Relaxed structures from a DFT study of Au on Zr's site in HfZrO4 (P-1)

They can include metastable forms and reference structures, such as a clean host or a free molecule. Learned potentials proposed many of the starting structures, and made any amorphous part.

A periodic cell (AuHf24O96Zr23, charge -3), relaxed in r2SCAN:
144
Lattice="4.2063 -10.4216 -5.2528 -4.2767 -10.3946 5.2606 -6.9153 -0.0147 -10.4522" pbc="T T T"
Zr -3.526 -10.628 -14.116
O -2.697 -8.955 -13.097
O -4.312 -6.11 -12.287
O -4.359 -11.296 -12.237
Hf -3.171 -12.812 -11.58
Hf -3.111 -7.656 -11.579
O -4.897 -13.893 -11.268
O -4.909 -8.652 -11.278
Au -0.471 -10.371 -11.143
O -6.75 -16.899 -10.558
O -6.74 -11.697 -10.562
O -6.738 -6.492 -10.561
O -6.675 -1.288 -10.581
O -1.688 -11.884 -10.466
O -2.357 -8.862 -10.111
O -3.981 -12.111 -9.668
O -4.009 -6.824 -9.686
O -3.929 -17.357 -9.646
Hf -5.627 -13.226 -9.365
Hf -0.507 -8.051 -9.427
Hf -5.608 -8.022 -9.372
Hf -5.61 -2.834 -9.353
Hf -5.662 -18.486 -9.318
Zr -2.705 -10.608 -8.971
Zr -2.713 -5.448 -8.958
Zr -7.846 -15.862 -8.91
Zr -2.74 -15.861 -8.946
Zr -7.848 -10.641 -8.923
Zr -7.829 -5.445 -8.909
O -4.452 -14.725 -8.66
O -4.489 -9.544 -8.643
O 0.765 -9.474 -8.615
O -4.409 -4.297 -8.611
O -1.118 -6.593 -7.975
O -6.371 -1.516 -7.993
O -6.223 -16.931 -7.936
O -6.272 -11.776 -7.943
O -1.093 -11.766 -7.944
O -6.26 -6.597 -7.936
O -6.767 -14.262 -7.711
O -1.614 -14.256 -7.729
O -6.781 -9.075 -7.705
O -1.582 -9.101 -7.688
O -6.749 -3.946 -7.68
O -3.404 -16.418 -6.998
O -8.572 -11.286 -7.012
O -3.427 -11.285 -7.044
O 1.71 -11.304 -7.042
O -8.559 -6.08 -6.996
O -3.422 -6.128 -7.037
Zr -5.181 -15.382 -6.727
Zr -5.177 -10.195 -6.732
Zr -0.013 -10.192 -6.745
Zr -5.145 -5.001 -6.718
Hf -2.286 -17.989 -6.313
Hf -7.408 -12.802 -6.297
Hf -2.254 -12.784 -6.325
Hf -7.397 -7.612 -6.288
Hf -2.237 -7.618 -6.322
O -4.055 -18.858 -6.071
O -9.145 -8.619 -6.076
O -9.123 -13.903 -6.027
O -3.978 -13.849 -6.036
O -3.945 -8.701 -6.021
O 1.181 -8.679 -6.027
O -3.919 -3.542 -5.964
O -0.671 -6.517 -5.356
O -0.694 -16.896 -5.339
O -5.857 -16.834 -5.318
O -5.844 -11.691 -5.327
O -0.679 -11.694 -5.336
O -5.798 -6.509 -5.325
O -6.309 -14.312 -5.09
O -1.165 -14.335 -5.116
O -6.27 -9.12 -5.12
O -1.143 -9.144 -5.097
O -6.277 -3.979 -5.088
O -1.095 -3.988 -5.094
O -8.195 -12.168 -4.467
O -3.025 -17.32 -4.398
O -2.994 -12.144 -4.43
O 2.116 -12.149 -4.438
O -2.996 -6.958 -4.419
O 2.135 -6.957 -4.439
O -2.946 -1.798 -4.383
Hf -4.73 -13.207 -4.124
Hf 0.418 -13.217 -4.147
Hf -4.731 -8.042 -4.131
Hf 0.433 -8.047 -4.136
Hf -4.704 -2.846 -4.105
Zr -1.833 -15.836 -3.707
Zr -7.067 -10.639 -3.671
Zr -1.813 -10.634 -3.695
Zr -1.797 -5.458 -3.7
O -8.683 -9.535 -3.602
O 1.557 -14.754 -3.443
O -3.554 -14.726 -3.416
O 1.544 -9.579 -3.448
O -3.538 -9.529 -3.417
O -3.519 -4.364 -3.396
O -0.254 -16.981 -2.729
O -5.202 -11.786 -2.713
O -0.242 -11.779 -2.726
O -5.343 -6.564 -2.716
O -0.22 -6.579 -2.732
O -0.756 -19.466 -2.51
O -5.861 -14.287 -2.472
O -0.738 -14.26 -2.487
O -5.869 -9.056 -2.477
O -0.74 -9.055 -2.485
O -0.699 -3.859 -2.483
O -7.544 -11.532 -1.944
O -2.548 -16.488 -1.777
O -2.519 -11.267 -1.766
O -2.52 -6.088 -1.77
Zr -4.278 -15.413 -1.504
Zr 0.835 -15.399 -1.511
Zr -4.298 -10.212 -1.518
Zr 0.859 -10.181 -1.519
Zr -4.25 -4.981 -1.494
Zr 0.891 -5.003 -1.52
Hf -1.375 -18.012 -1.073
Hf -6.461 -12.856 -1.057
Hf -1.378 -12.801 -1.076
Hf -1.37 -7.609 -1.068
Hf -1.325 -2.378 -1.062
O -3.099 -13.871 -0.795
O -3.094 -8.668 -0.796
O -3.05 -3.465 -0.793
O -4.926 -11.698 -0.078
O -0.306 -19.549 0.073
O -0.293 -14.332 0.125
O -5.418 -9.133 0.127
O -0.286 -9.126 0.128
O -0.251 -3.927 0.135
O -2.123 -12.165 0.833
O -2.119 -6.96 0.838
Hf -3.841 -13.231 1.125
Hf -3.839 -8.03 1.103
Zr -6.069 -10.633 1.553
O -2.675 -14.745 1.808
O -2.678 -9.554 1.785
O -4.476 -11.762 2.526
Zr -3.382 -10.168 3.736

A periodic cell (AuHf24O96Zr23, charge -2, atomic moments summing to 1 μB), relaxed in r2SCAN:
144
Lattice="4.2063 -10.4216 -5.2528 -4.2767 -10.3946 5.2606 -6.9153 -0.0147 -10.4522" pbc="T T T"
Zr -3.524 -10.634 -14.13
O -2.687 -8.96 -13.11
O -4.294 -6.119 -12.265
O -4.352 -11.305 -12.243
Hf -3.168 -12.824 -11.586
Hf -3.094 -7.661 -11.592
Au -0.624 -10.295 -11.388
O -4.893 -13.898 -11.264
O -4.871 -8.676 -11.272
O -6.743 -16.901 -10.558
O -6.73 -11.702 -10.56
O -6.703 -6.502 -10.561
O -6.661 -1.295 -10.583
O -1.68 -11.873 -10.497
O -2.136 -9.079 -10.267
O -3.962 -12.145 -9.652
O -3.899 -6.953 -9.653
O -3.918 -17.365 -9.643
Hf -5.635 -13.238 -9.359
Hf -5.595 -8.036 -9.37
Hf -0.454 -8.007 -9.4
Hf -5.605 -2.844 -9.354
Hf -5.657 -18.483 -9.335
Zr -2.7 -5.454 -8.954
Zr -7.843 -15.866 -8.91
Zr -2.733 -15.858 -8.946
Zr -2.727 -10.662 -8.934
Zr -7.839 -10.644 -8.919
Zr -7.819 -5.448 -8.916
O -4.456 -14.74 -8.659
O 0.719 -9.525 -8.684
O -4.429 -4.363 -8.654
O -4.453 -9.553 -8.646
O -1.11 -11.77 -7.954
O -1.092 -6.577 -7.973
O -6.358 -1.515 -7.997
O -6.223 -16.941 -7.933
O -6.263 -11.778 -7.941
O -6.241 -6.6 -7.943
O -6.764 -14.262 -7.704
O -1.607 -14.252 -7.733
O -6.756 -9.076 -7.71
O -1.595 -9.073 -7.713
O -6.738 -3.944 -7.691
O 1.708 -11.294 -7.052
O -3.38 -16.398 -6.99
O -8.554 -11.279 -6.984
O -3.428 -11.294 -7.017
O -8.543 -6.078 -6.999
O -3.4 -6.107 -7.023
Zr -0.022 -10.194 -6.759
Zr -5.169 -15.392 -6.729
Zr -5.173 -10.198 -6.724
Zr -5.14 -5.01 -6.727
Hf -2.254 -17.978 -6.326
Hf -7.398 -12.808 -6.283
Hf -2.251 -12.803 -6.31
Hf -7.39 -7.61 -6.292
Hf -2.232 -7.615 -6.316
O -4.032 -18.818 -6.092
O 1.17 -8.672 -6.058
O -9.138 -8.615 -6.082
O -9.118 -13.888 -6.025
O -3.981 -13.852 -6.029
O -3.949 -8.692 -6.026
O -3.94 -3.484 -6.026
O -0.666 -6.501 -5.352
O -5.845 -16.869 -5.314
O -0.677 -16.884 -5.339
O -5.836 -11.69 -5.325
O -0.682 -11.69 -5.343
O -5.792 -6.512 -5.33
O -6.299 -14.333 -5.091
O -1.159 -14.33 -5.115
O -6.274 -9.13 -5.112
O -1.144 -9.143 -5.109
O -6.268 -3.982 -5.095
O -1.114 -3.955 -5.106
O -2.991 -17.336 -4.383
O -8.143 -12.207 -4.381
O -3 -12.152 -4.413
O 2.123 -12.148 -4.447
O -2.983 -6.964 -4.412
O 2.141 -6.964 -4.439
O -2.967 -1.774 -4.402
Hf -4.737 -13.214 -4.121
Hf 0.428 -13.216 -4.149
Hf -4.718 -8.032 -4.133
Hf 0.435 -8.047 -4.144
Hf -4.703 -2.841 -4.122
Zr -1.815 -15.822 -3.699
Zr -7.042 -10.609 -3.676
Zr -1.812 -10.637 -3.698
Zr -1.787 -5.449 -3.704
O -8.693 -9.555 -3.612
O 1.55 -9.579 -3.456
O 1.566 -14.753 -3.447
O -3.553 -14.729 -3.416
O -3.543 -9.542 -3.424
O -3.515 -4.36 -3.425
O -0.243 -16.98 -2.728
O -5.302 -11.785 -2.709
O -0.24 -11.779 -2.727
O -5.328 -6.55 -2.721
O -0.208 -6.58 -2.731
O -0.761 -19.464 -2.522
O -5.865 -14.274 -2.472
O -0.73 -14.259 -2.486
O -0.736 -9.057 -2.489
O -5.849 -9.03 -2.492
O -0.691 -3.857 -2.49
O -2.54 -16.476 -1.773
O -7.514 -11.281 -1.76
O -2.533 -11.279 -1.771
O -2.507 -6.08 -1.775
Zr -4.274 -15.398 -1.5
Zr 0.844 -15.402 -1.512
Zr -4.292 -10.201 -1.518
Zr 0.869 -10.187 -1.526
Zr -4.239 -4.975 -1.504
Zr 0.897 -5 -1.523
Hf -1.374 -18.01 -1.08
Hf -6.472 -12.822 -1.054
Hf -1.371 -12.799 -1.074
Hf -1.356 -7.607 -1.074
Hf -1.322 -2.374 -1.07
O -3.092 -13.869 -0.788
O -3.085 -8.668 -0.802
O -3.047 -3.457 -0.802
O -4.917 -11.695 -0.076
O -0.304 -19.552 0.062
O -0.292 -14.338 0.128
O -5.408 -9.127 0.119
O -0.267 -9.133 0.124
O -0.248 -3.934 0.122
O -2.114 -12.164 0.84
O -2.102 -6.963 0.832
Hf -3.834 -13.229 1.125
Hf -3.829 -8.026 1.101
Zr -6.059 -10.632 1.543
O -2.669 -14.751 1.813
O -2.668 -9.553 1.788
O -4.473 -11.76 2.526
Zr -3.378 -10.168 3.733

A periodic cell (AuHf24O96Zr23, atomic moments summing to 0.9 μB), relaxed in r2SCAN:
144
Lattice="4.2063 -10.4216 -5.2528 -4.2767 -10.3946 5.2606 -6.9153 -0.0147 -10.4522" pbc="T T T"
Zr -3.633 -10.678 -14.192
O -2.462 -9.167 -12.901
O -4.358 -11.318 -12.28
O -4.307 -6.109 -12.258
Au -0.84 -10.345 -12.233
Hf -3.165 -12.801 -11.572
Hf -3.112 -7.643 -11.504
O -4.878 -13.889 -11.269
O -4.866 -8.684 -11.261
O -1.597 -11.578 -10.669
O -6.733 -16.908 -10.554
O -6.72 -11.699 -10.566
O -6.717 -6.499 -10.566
O -6.698 -1.295 -10.594
O -2.178 -8.984 -10.176
O -3.934 -17.357 -9.652
O -3.881 -12.156 -9.667
O -3.937 -6.908 -9.658
Hf -5.659 -18.408 -9.355
Hf -5.617 -13.226 -9.373
Hf -0.499 -8.064 -9.385
Hf -5.624 -8.022 -9.367
Hf -5.587 -2.865 -9.403
Zr -2.71 -10.584 -8.972
Zr -7.869 -15.848 -8.908
Zr -2.729 -15.832 -8.946
Zr -7.846 -10.639 -8.924
Zr -7.836 -5.438 -8.925
Zr -2.693 -5.442 -8.944
O -4.467 -14.749 -8.667
O -4.473 -9.541 -8.656
O 0.696 -9.55 -8.664
O -4.419 -4.332 -8.654
O -1.137 -11.769 -8.003
O -1.12 -6.581 -7.963
O -6.312 -1.483 -8.025
O -6.296 -17.014 -7.932
O -6.259 -11.776 -7.949
O -6.253 -6.572 -7.945
O -6.761 -14.269 -7.711
O -1.637 -14.261 -7.742
O -6.766 -9.059 -7.707
O -1.6 -9.079 -7.68
O -6.745 -3.896 -7.716
O 1.698 -11.308 -7.052
O -3.447 -16.48 -7.033
O -8.568 -11.293 -7.006
O -3.434 -11.283 -7.031
O -8.57 -6.102 -7.009
O -3.419 -6.084 -7.018
Zr -5.156 -10.185 -6.751
Zr -0.028 -10.199 -6.75
Zr -5.182 -15.394 -6.731
Zr -5.151 -4.985 -6.742
Hf -2.31 -18.024 -6.321
Hf -7.394 -12.803 -6.303
Hf -2.272 -12.795 -6.338
Hf -7.387 -7.594 -6.298
Hf -2.246 -7.6 -6.314
O -4.034 -19.045 -6.004
O -9.108 -13.881 -6.027
O -3.987 -13.879 -6.035
O -9.093 -8.691 -5.975
O -3.973 -8.665 -6.028
O 1.17 -8.687 -6.037
O -3.955 -3.45 -6.043
O -0.717 -16.906 -5.354
O -0.704 -11.703 -5.362
O -5.854 -16.85 -5.319
O -5.814 -11.692 -5.334
O -5.823 -6.475 -5.33
O -0.677 -6.49 -5.344
O -6.311 -14.317 -5.09
O -1.183 -14.348 -5.123
O -6.286 -9.132 -5.099
O -1.153 -9.136 -5.098
O -6.267 -3.889 -5.106
O -1.141 -3.937 -5.122
O 2.095 -12.162 -4.458
O -3.045 -17.356 -4.434
O -3.018 -12.154 -4.425
O -8.158 -12.122 -4.398
O -2.999 -6.947 -4.412
O 2.13 -6.949 -4.442
O -2.969 -1.757 -4.419
Hf 0.381 -13.239 -4.156
Hf -4.722 -13.244 -4.132
Hf -4.716 -8.014 -4.126
Hf 0.411 -8.025 -4.143
Hf -4.699 -2.799 -4.142
Zr -1.841 -15.857 -3.721
Zr -6.876 -10.652 -3.721
Zr -1.825 -10.638 -3.71
Zr -1.809 -5.43 -3.703
O -3.567 -14.751 -3.427
O 1.557 -14.743 -3.443
O -8.624 -9.484 -3.398
O -3.557 -9.539 -3.424
O 1.587 -9.526 -3.434
O -3.545 -4.32 -3.438
O -0.258 -16.977 -2.729
O -5.363 -11.778 -2.715
O -0.245 -11.772 -2.741
O -5.358 -6.557 -2.722
O -0.225 -6.565 -2.732
O -0.758 -19.468 -2.479
O -5.863 -14.263 -2.472
O -0.749 -14.263 -2.499
O -5.848 -9.055 -2.483
O -0.727 -9.055 -2.493
O -0.706 -3.855 -2.509
O -2.562 -16.503 -1.793
O -7.574 -11.262 -1.762
O -2.544 -11.287 -1.787
O -2.535 -6.078 -1.793
Zr -4.282 -15.403 -1.504
Zr 0.835 -15.387 -1.523
Zr -4.27 -10.184 -1.494
Zr 0.854 -10.182 -1.518
Zr -4.27 -4.982 -1.508
Zr 0.886 -5.004 -1.532
Hf -1.396 -18.005 -1.073
Hf -1.373 -12.8 -1.083
Hf -1.365 -7.592 -1.082
Hf -1.344 -2.397 -1.1
Hf -6.482 -12.833 -1.034
O -3.096 -13.875 -0.795
O -3.079 -8.67 -0.793
O -3.067 -3.472 -0.803
O -4.925 -11.689 -0.093
O -0.28 -14.332 0.122
O -5.398 -9.129 0.14
O -0.277 -9.124 0.121
O -0.247 -3.933 0.103
O -0.3 -19.529 0.158
O -2.122 -12.147 0.82
O -2.119 -6.942 0.816
Hf -3.839 -13.216 1.109
Hf -3.835 -8.015 1.108
Zr -6.068 -10.622 1.548
O -2.678 -14.737 1.81
O -2.662 -9.525 1.819
O -4.477 -11.758 2.517
Zr -3.381 -10.18 3.739

A periodic cell (AuHf12O48Zr11, charge -3), relaxed in r2SCAN:
72
Lattice="-6.0065 5.1987 -5.2178 -6.0416 -5.2094 -5.2139 -3.3502 0.0228 10.493" pbc="T T T"
O -8.453 -0.89 -7.099
Au -10.214 1.026 -7.011
Hf -7.392 -2.354 -6.349
Hf -7.3 2.828 -6.261
O -8.811 1.646 -5.742
O -6.306 -3.951 -5.194
O -10.996 -1.36 -5.171
O -6.21 1.253 -5.065
O -11.534 1.426 -4.815
O -8.112 -1.738 -4.406
O -8.109 3.511 -4.378
Hf -9.851 -2.778 -4.121
Hf -9.8 2.351 -4.053
Zr -12.02 -0.219 -3.667
Zr -6.915 -0.241 -3.652
O -8.601 0.893 -3.283
O -5.452 3.708 -2.773
O -6.102 -3.757 -2.667
O -5.31 -1.351 -2.716
O -10.42 -1.351 -2.634
O -10.905 1.341 -2.371
O -5.805 1.296 -2.436
O -2.497 -0.909 -1.789
O -7.607 -0.9 -1.726
O -12.731 -0.821 -1.695
O -7.642 4.341 -1.741
Zr -4.236 0.197 -1.49
Zr -9.335 0.225 -1.405
Zr -14.47 0.267 -1.45
Hf -6.412 -2.433 -1.041
Hf -6.403 2.87 -1.048
O -8.192 -3.441 -0.762
O -3.068 1.757 -0.826
O -8.136 1.747 -0.731
O -4.861 -1.285 -0.081
O -10.056 -1.26 -0.031
O -5.365 1.246 0.145
O -10.476 1.32 0.173
O -12.297 -1.893 0.889
O -7.234 -1.697 0.856
O -7.259 3.511 0.857
Hf -8.941 -2.802 1.149
O -13.06 0.659 1.081
Hf -8.926 2.409 1.137
Zr -0.852 -0.233 1.527
Zr -11.306 -0.212 1.561
Zr -6.021 -0.209 1.553
O -7.82 -4.363 1.816
O -7.757 0.89 1.829
O -2.664 0.859 1.797
O -4.453 -1.362 2.542
O -9.539 3.886 2.55
O -9.472 -1.352 2.552
O -10.126 -3.829 2.737
O -4.945 1.388 2.748
O -10.073 1.395 2.782
O -6.682 -0.752 3.519
Zr -8.494 0.231 3.737
Zr -3.327 0.255 3.716
O -7.424 -3.206 4.215
Hf -5.581 -2.369 4.171
Hf -5.56 2.817 4.18
O -7.316 1.797 4.409
O -9.154 -1.254 5.17
O -4.01 -1.246 5.15
O -9.095 3.929 5.152
O -4.469 1.286 5.353
O -6.311 -1.788 6.093
Hf -8.092 -2.798 6.271
Hf -8.033 2.381 6.388
Zr -5.119 -0.212 6.785
O -6.878 0.823 7.044

A periodic cell (AuHf12O48Zr11, charge -3), relaxed in r2SCAN:
72
Lattice="-6.0065 5.1987 -5.2178 -6.0416 -5.2094 -5.2139 -3.3502 0.0228 10.493" pbc="T T T"
O -8.205 -0.865 -7.026
Au -10.132 0.088 -6.456
Hf -7.328 -2.42 -6.286
Hf -7.366 2.844 -6.274
O -9.117 2.022 -6.043
O -6.259 -3.966 -5.151
O -11.059 -1.44 -5.125
O -6.28 1.259 -5.099
O -11.57 1.447 -4.875
O -8.094 -1.788 -4.36
O -8.054 3.471 -4.34
Hf -9.849 -2.811 -4.095
Hf -9.798 2.383 -4.146
Zr -6.913 -0.25 -3.665
Zr -12.045 -0.201 -3.664
O -8.642 0.858 -3.404
O -5.452 3.696 -2.758
O -5.27 -1.339 -2.684
O -6.044 -3.715 -2.627
O -10.441 -1.353 -2.639
O -5.841 1.29 -2.453
O -10.93 1.331 -2.4
O -7.62 -0.883 -1.756
O -2.444 -0.754 -1.756
O -12.755 -0.832 -1.715
O -7.637 4.36 -1.722
Zr -14.506 0.243 -1.469
Zr -9.358 0.215 -1.456
Zr -4.244 0.225 -1.482
Hf -6.415 -2.441 -1.071
Hf -6.459 2.835 -1.051
O -8.223 -3.426 -0.799
O -8.172 1.746 -0.767
O -3.08 1.81 -0.82
O -4.896 -1.241 -0.078
O -10.064 -1.256 -0.047
O -5.382 1.245 0.142
O -10.484 1.304 0.158
O -7.252 -1.683 0.827
O -12.348 -1.812 0.895
O -7.292 3.515 0.858
Hf -8.934 -2.788 1.121
Hf -8.947 2.406 1.135
Zr -6.039 -0.223 1.544
O -12.926 0.824 1.533
Zr -11.239 -0.194 1.586
Zr -0.829 -0.2 1.575
O -7.815 -4.34 1.819
O -2.68 0.815 1.784
O -7.76 0.904 1.833
O -9.386 -1.364 2.532
O -4.462 -1.37 2.522
O -9.564 3.886 2.536
O -10.104 -3.82 2.749
O -10.067 1.404 2.773
O -4.951 1.384 2.76
O -6.708 -0.798 3.509
Zr -8.515 0.216 3.736
Zr -3.347 0.241 3.721
Hf -5.587 -2.378 4.179
Hf -5.579 2.825 4.193
O -7.362 -3.342 4.35
O -7.319 1.776 4.424
O -4.017 -1.248 5.138
O -9.122 -1.265 5.205
O -9.09 3.95 5.156
O -4.49 1.298 5.361
O -6.307 -1.751 6.109
Hf -8.069 -2.825 6.381
Hf -8.069 2.389 6.361
Zr -5.147 -0.191 6.778
O -6.899 0.862 7.043

A periodic cell (AuHf12O48Zr11, charge +1), relaxed in HSE06:
72
Lattice="-6.0065 5.1987 -5.2178 -6.0416 -5.2094 -5.2139 -3.3502 0.0228 10.493" pbc="T T T"
O -8.486 -0.875 -7.032
Au -10.182 0.081 -6.987
Hf -7.353 -2.446 -6.277
Hf -7.388 2.754 -6.347
O -9.198 1.582 -6.067
O -10.915 -1.076 -5.418
O -6.282 -3.943 -5.056
O -6.251 1.242 -5.129
O -11.553 1.453 -4.878
O -8.144 3.418 -4.49
O -8.095 -1.744 -4.412
Hf -9.815 -2.802 -4.113
Hf -9.883 2.345 -4.1
Zr -6.944 -0.219 -3.69
Zr -12.052 -0.148 -3.678
O -8.639 0.881 -3.391
O -5.37 -1.371 -2.714
O -10.49 -1.346 -2.738
O -5.218 3.885 -2.734
O -5.803 1.388 -2.51
O -5.754 -3.963 -2.388
O -10.924 1.33 -2.4
O -7.645 4.279 -1.873
O -12.797 -0.887 -1.772
O -7.65 -0.885 -1.799
O -2.548 -0.914 -1.819
Zr -14.494 0.199 -1.45
Zr -9.33 0.225 -1.491
Zr -4.24 0.228 -1.521
Hf -6.446 2.842 -1.062
Hf -6.457 -2.401 -1.016
O -8.191 -3.503 -0.772
O -8.151 1.738 -0.764
O -3.055 1.741 -0.808
O -10.026 -1.276 -0.102
O -4.915 -1.213 -0.098
O -5.353 1.341 0.133
O -10.465 1.27 0.174
O -12.342 -1.699 0.833
O -7.282 -1.655 0.807
O -7.16 3.509 0.803
Hf -8.934 -2.835 1.116
Hf -8.892 2.405 1.122
Zr -0.962 -0.267 1.481
Zr -11.067 -0.24 1.513
Zr -6.031 -0.206 1.542
O -2.605 0.885 1.797
O -7.79 -4.318 1.883
O -12.841 0.903 1.875
O -7.726 0.911 1.863
O -9.606 -1.359 2.538
O -4.469 -1.352 2.515
O -9.578 3.842 2.546
O -10.08 -3.876 2.805
O -10.05 1.327 2.758
O -4.896 1.344 2.753
O -6.776 -0.895 3.437
Zr -8.473 0.22 3.741
Zr -3.348 0.216 3.721
Hf -5.557 2.831 4.139
Hf -5.583 -2.384 4.176
O -7.296 -3.499 4.515
O -7.267 1.719 4.459
O -4.005 -1.263 5.135
O -9.126 -1.28 5.16
O -9.171 3.913 5.152
O -4.469 1.275 5.374
O -6.324 -1.727 6.07
Hf -7.995 2.371 6.309
Hf -8.064 -2.75 6.358
Zr -5.127 -0.212 6.787
O -6.85 0.876 7.066

A periodic cell (AuHf12O48Zr11, net moment 1 μB), relaxed in HSE06:
72
Lattice="-6.0065 5.1987 -5.2178 -6.0416 -5.2094 -5.2139 -3.3502 0.0228 10.493" pbc="T T T"
O -8.459 -0.873 -7.022
Au -10.179 0.075 -6.982
Hf -7.344 -2.437 -6.277
Hf -7.374 2.785 -6.325
O -9.112 1.751 -5.998
O -10.923 -1.127 -5.423
O -6.275 -3.941 -5.064
O -6.253 1.24 -5.117
O -11.52 1.44 -4.888
O -8.102 -1.744 -4.415
O -8.118 3.469 -4.447
Hf -9.83 -2.801 -4.12
Hf -9.841 2.358 -4.109
Zr -12.043 -0.162 -3.699
Zr -6.927 -0.238 -3.677
O -8.623 0.873 -3.383
O -5.413 3.733 -2.806
O -5.354 -1.401 -2.706
O -10.485 -1.34 -2.737
O -5.814 1.288 -2.48
O -5.778 -3.973 -2.404
O -10.918 1.328 -2.402
O -12.79 -0.878 -1.781
O -7.657 -0.91 -1.799
O -2.52 -0.875 -1.822
O -7.679 4.3 -1.828
Zr -14.496 0.205 -1.463
Zr -9.336 0.217 -1.489
Zr -4.239 0.221 -1.508
Hf -6.452 2.834 -1.092
Hf -6.441 -2.422 -1.025
O -8.192 -3.494 -0.765
O -8.162 1.729 -0.77
O -3.052 1.744 -0.812
O -10.036 -1.276 -0.097
O -4.915 -1.215 -0.096
O -5.356 1.33 0.135
O -10.471 1.268 0.178
O -12.361 -1.703 0.843
O -7.27 -1.665 0.809
O -7.166 3.5 0.8
Hf -8.931 -2.828 1.114
Hf -8.895 2.409 1.118
Zr -0.933 -0.259 1.504
Zr -11.083 -0.24 1.527
Zr -6.029 -0.206 1.536
O -2.615 0.902 1.814
O -7.778 -4.316 1.867
O -12.816 0.916 1.873
O -7.735 0.901 1.852
O -9.585 -1.351 2.534
O -4.474 -1.341 2.514
O -9.568 3.862 2.518
O -10.074 -3.862 2.793
O -10.044 1.343 2.765
O -4.919 1.354 2.752
O -6.776 -0.891 3.437
Zr -8.478 0.223 3.741
Zr -3.353 0.228 3.719
Hf -5.568 2.835 4.142
Hf -5.578 -2.383 4.17
O -7.276 1.726 4.441
O -7.295 -3.494 4.502
O -4.014 -1.263 5.127
O -9.144 3.938 5.121
O -9.122 -1.275 5.165
O -4.475 1.282 5.373
O -6.329 -1.724 6.068
Hf -8.032 2.358 6.319
Hf -8.058 -2.78 6.37
Zr -5.129 -0.211 6.777
O -6.854 0.877 7.065

A periodic cell (AuHf12O48Zr11, charge -1), relaxed in HSE06:
72
Lattice="-6.0065 5.1987 -5.2178 -6.0416 -5.2094 -5.2139 -3.3502 0.0228 10.493" pbc="T T T"
O -8.472 -0.781 -6.907
Hf -7.342 -2.41 -6.282
Hf -7.288 2.857 -6.306
O -9.081 1.898 -6.085
Au -9.947 0.164 -6.011
O -10.949 -1.39 -5.3
O -6.274 -3.943 -5.152
O -6.265 1.267 -5.098
O -11.342 1.229 -5.046
O -8.104 -1.758 -4.376
O -8.065 3.498 -4.407
Hf -9.82 -2.871 -4.088
Hf -9.759 2.458 -4.082
Zr -6.895 -0.241 -3.671
Zr -12.08 -0.261 -3.632
O -8.603 0.897 -3.392
O -5.46 3.705 -2.775
O -10.471 -1.356 -2.694
O -5.293 -1.333 -2.693
O -6.014 -3.751 -2.605
O -5.814 1.261 -2.456
O -10.925 1.345 -2.448
O -7.648 -0.904 -1.786
O -2.467 -0.83 -1.793
O -7.655 4.321 -1.755
O -12.77 -0.859 -1.739
Zr -9.37 0.213 -1.483
Zr -4.225 0.201 -1.492
Zr -14.501 0.254 -1.468
Hf -6.445 -2.426 -1.111
Hf -6.456 2.801 -1.116
O -8.205 -3.467 -0.767
O -8.181 1.716 -0.779
O -3.048 1.748 -0.799
O -10.036 -1.263 -0.075
O -4.9 -1.287 -0.081
O -5.354 1.241 0.147
O -10.492 1.277 0.152
O -7.202 -1.758 0.846
O -7.192 3.453 0.84
O -12.334 -1.769 0.889
Hf -8.951 -2.788 1.128
Hf -8.929 2.384 1.116
Zr -6.043 -0.229 1.542
Zr -11.257 -0.158 1.586
Zr -0.808 -0.189 1.588
O -12.886 0.879 1.678
O -7.754 -4.331 1.828
O -2.643 0.825 1.821
O -7.761 0.859 1.827
O -4.458 -1.339 2.531
O -9.544 3.882 2.526
O -9.614 -1.335 2.563
O -10.062 -3.837 2.758
O -4.932 1.349 2.771
O -10.043 1.388 2.774
O -6.76 -0.85 3.457
Zr -8.497 0.223 3.744
Zr -3.336 0.228 3.736
Hf -5.593 -2.379 4.181
Hf -5.563 2.813 4.193
O -7.34 -3.403 4.401
O -7.3 1.743 4.442
O -4.004 -1.26 5.139
O -9.083 3.97 5.14
O -9.144 -1.244 5.18
O -4.474 1.282 5.375
O -6.318 -1.709 6.074
Hf -8.058 -2.836 6.396
Hf -8.042 2.39 6.371
Zr -5.142 -0.206 6.779
O -6.854 0.884 7.085
